Relaxed crystal structures

KNbMoO6 (Pm), relaxed in r2SCAN:
{"group": "Pm", "cell": {"a": 3.969, "b": 3.834, "c": 15.566, "beta": 97.4}, "sites": [["K", "1b", 0.635, 0.5, 0.257], ["K", "1b", 0.7672, 0.5, 0.5297], ["Nb", "1a", 0.2056, 0, 0.388], ["Nb", "1a", 0.3517, 0, 0.6625], ["Mo", "1a", 0.0964, 0, 0.1114], ["Mo", "1b", 0.4847, 0.5, 0.8421], ["O", "1a", 0.0125, 0, 0.0041], ["O", "1a", 0.5508, 0, 0.13], ["O", "1b", 0.0524, 0.5, 0.1333], ["O", "1a", 0.133, 0, 0.2696], ["O", "1a", 0.6917, 0, 0.4009], ["O", "1b", 0.1876, 0.5, 0.4078], ["O", "1a", 0.2649, 0, 0.5437], ["O", "1a", 0.8221, 0, 0.6669], ["O", "1b", 0.3343, 0.5, 0.6944], ["O", "1a", 0.4053, 0, 0.8115], ["O", "1b", 0.914, 0.5, 0.8306], ["O", "1b", 0.4849, 0.5, 0.9495]]}

KNbWO6 (Pm), relaxed in r2SCAN:
{"group": "Pm", "cell": {"a": 3.921, "b": 3.845, "c": 15.567, "beta": 96.64}, "sites": [["K", "1b", 0.635, 0.5, 0.257], ["K", "1b", 0.7529, 0.5, 0.5305], ["Nb", "1a", 0.1947, 0, 0.3882], ["Nb", "1a", 0.2978, 0, 0.6635], ["W", "1a", 0.0918, 0, 0.1113], ["W", "1b", 0.4908, 0.5, 0.8425], ["O", "1a", 0.0264, 0, 0.003], ["O", "1a", 0.5676, 0, 0.1311], ["O", "1b", 0.0652, 0.5, 0.1329], ["O", "1a", 0.1382, 0, 0.27], ["O", "1a", 0.6977, 0, 0.4027], ["O", "1b", 0.1973, 0.5, 0.4078], ["O", "1a", 0.2684, 0, 0.545], ["O", "1a", 0.8297, 0, 0.6686], ["O", "1b", 0.3549, 0.5, 0.6949], ["O", "1a", 0.4215, 0, 0.813], ["O", "1b", 0.9369, 0.5, 0.8295], ["O", "1b", 0.5024, 0.5, 0.9512]]}

KNbMoO6 (Cm), relaxed in r2SCAN:
{"group": "Cm", "cell": {"a": 5.485, "b": 5.466, "c": 8.417, "beta": 88.95}, "sites": [["K", "2a", 0.508, 0, 0], ["Nb", "2a", -0.0082, 0, 0.278], ["Mo", "2a", 0.0533, 0, 0.7287], ["O", "2a", -0.0057, 0, -0.0635], ["O", "2a", -0.0113, 0, 0.4921], ["O", "4b", 0.2462, 0.2493, 0.2266], ["O", "4b", 0.2557, 0.249, 0.7176]]}

KNbWO6 (Pmn21), relaxed in r2SCAN:
{"group": "Pmn2_1", "cell": {"a": 5.455, "b": 8.266, "c": 5.457}, "sites": [["K", "2a", 0, 0, 0.51], ["Nb", "2a", 0, 0.2964, 0.0208], ["W", "2a", 0, 0.764, 0.0182], ["O", "2a", 0, 0.9816, 0.0043], ["O", "2a", 0, 0.5119, 1.0075], ["O", "4b", 0.2543, 0.2512, 0.2534], ["O", "4b", 0.2505, 0.249, 0.7487]]}

KNbMoO6 (P21/m), relaxed in r2SCAN:
{"group": "P2_1/m", "cell": {"a": 3.962, "b": 3.801, "c": 16.496, "beta": 89.61}, "sites": [["K", "2e", 0.7515, 0.75, 0.076], ["Nb", "2e", 0.2625, 0.25, 0.2028], ["Mo", "2e", 0.303, 0.75, 0.3735], ["O", "2e", 0.2402, 0.25, 0.0915], ["O", "2e", 0.7346, 0.25, 0.2055], ["O", "2e", 0.2315, 0.75, 0.2333], ["O", "2e", 0.2384, 0.25, 0.3436], ["O", "2e", 0.7396, 0.75, 0.3618], ["O", "2e", 0.2499, 0.75, 0.4739]]}

K2Mo3O10 (Fmm2), relaxed in r2SCAN:
{"group": "Fmm2", "cell": {"a": 5.543, "b": 25.172, "c": 5.557}, "sites": [["K", "8c", 0, 0.0819, 0], ["Mo", "4a", 0, 0, 0.4684], ["Mo", "8c", 0, 0.1682, 0.4788], ["O", "8c", 0, 0.0728, 0.5204], ["O", "8c", 0, 0.2341, 0.5085], ["O", "8d", 0.2475, 0, 0.2618], ["O", "16e", 0.2478, 0.1566, 0.2721]]}

KNbWO6 (Pmn21), relaxed in PBEsol:
{"group": "Pmn2_1", "cell": {"a": 5.502, "b": 7.954, "c": 5.508}, "sites": [["K", "2a", 0, -0.0001, 0.51], ["Nb", "2a", 0, 0.2814, 0.0249], ["W", "2a", 0, 0.7605, 0.0212], ["O", "2a", 0, 0.9919, -0.0007], ["O", "2a", 0, 0.51, -0.0006], ["O", "4b", 0.2541, 0.2487, 0.2512], ["O", "4b", 0.2521, 0.2472, 0.7449]]}
